Relaxed structures: R-3m KErS2(0001) on Fm-3m CaF2(111)

2 cells of KErS2(0001) on 2 of CaF2(111), with [11-20] along [10-1]; the film is strained by −3.6% and −3.6% in the plane and +2.7% along its normal. The learned potential PET-MAD placed the film on the substrate, for up to three pairs of terminations. DFT then relaxed up to 6 Å on each side of the interface, with the rest of the substrate held and the rest of the film rigid, and the same atoms of each slab alone.

The interface (12 Ca, 6 Er, 24 F, 6 K and 12 S atoms), relaxed in r2SCAN+rVV10:
60
Lattice="3.8374 0 0 0 6.6465 0 0 0 56" pbc="T T F"
F 0.004 0.002 7.451
F 1.923 3.325 7.451
Ca 1.921 1.106 8.26
Ca 0.002 4.429 8.26
F 0.004 2.216 9.05
F 1.923 5.539 9.05
F 1.919 1.107 10.592
F 0 4.431 10.592
Ca 3.834 2.215 11.376
Ca 1.915 5.538 11.376
F 1.919 3.322 12.165
F 0 6.645 12.165
F 0 2.216 13.736
F 1.919 5.539 13.736
Ca 0 0 14.519
Ca 1.919 3.323 14.519
F 1.919 1.108 15.303
F 0 4.431 15.303
F 0 0 16.869
F 1.919 3.323 16.869
Ca 1.919 1.108 17.653
Ca 0 4.431 17.653
F 0 2.216 18.436
F 1.919 5.539 18.436
F 1.919 1.109 20.004
F 0 4.429 20.001
Ca 0 2.202 20.778
Ca 1.919 5.552 20.789
F 1.919 3.337 21.553
F 0 6.629 21.588
F 0.001 2.171 23.099
F 1.919 5.586 23.151
Ca 1.92 3.345 23.827
Ca 0.001 6.621 23.991
F 0.001 4.356 24.621
F 1.92 1.208 24.756
K 0.005 2.355 26.698
S 0.006 0.087 28.513
S 1.924 3.47 28.556
Er 1.925 1.204 30.047
Er 0.006 4.565 30.075
S 0.006 2.327 31.576
S 1.925 5.657 31.598
K 0.006 0.115 33.778
K 1.925 3.438 33.778
S 1.924 1.224 35.98
S 0.006 4.547 35.98
Er 0.007 2.33 37.508
Er 1.925 5.653 37.508
S 0.006 0.114 39.037
S 1.925 3.438 39.037
K 1.925 1.223 41.236
K 0.006 4.546 41.236
S 0.006 2.323 43.407
S 1.924 5.662 43.398
Er 0.005 0.103 44.972
Er 1.923 3.455 44.963
S 1.924 1.208 46.531
S 0.007 4.559 46.516
K 0.008 2.349 48.428

The strained slab of R-3m KErS2(0001) alone (6 Er, 6 K and 12 S atoms), relaxed in r2SCAN+rVV10:
24
Lattice="3.8374 0 0 0 6.6465 0 0 0 35.84" pbc="T T F"
K 0.006 2.31 7.071
S 0.005 0.088 8.94
S 1.924 3.443 8.939
Er 1.924 1.193 10.467
Er 0.005 4.552 10.467
S 0.005 2.324 11.986
S 1.924 5.636 11.996
K 0.005 0.104 14.189
K 1.923 3.427 14.189
S 1.923 1.212 16.391
S 0.004 4.536 16.391
Er 0.005 2.319 17.919
Er 1.924 5.642 17.919
S 0.005 0.103 19.449
S 1.924 3.426 19.449
K 1.923 1.212 21.648
K 0.005 4.535 21.648
S 0.004 2.312 23.818
S 1.923 5.65 23.81
Er 0.003 0.092 25.383
Er 1.922 3.444 25.374
S 1.923 1.196 26.942
S 0.006 4.547 26.927
K 0.007 2.337 28.84
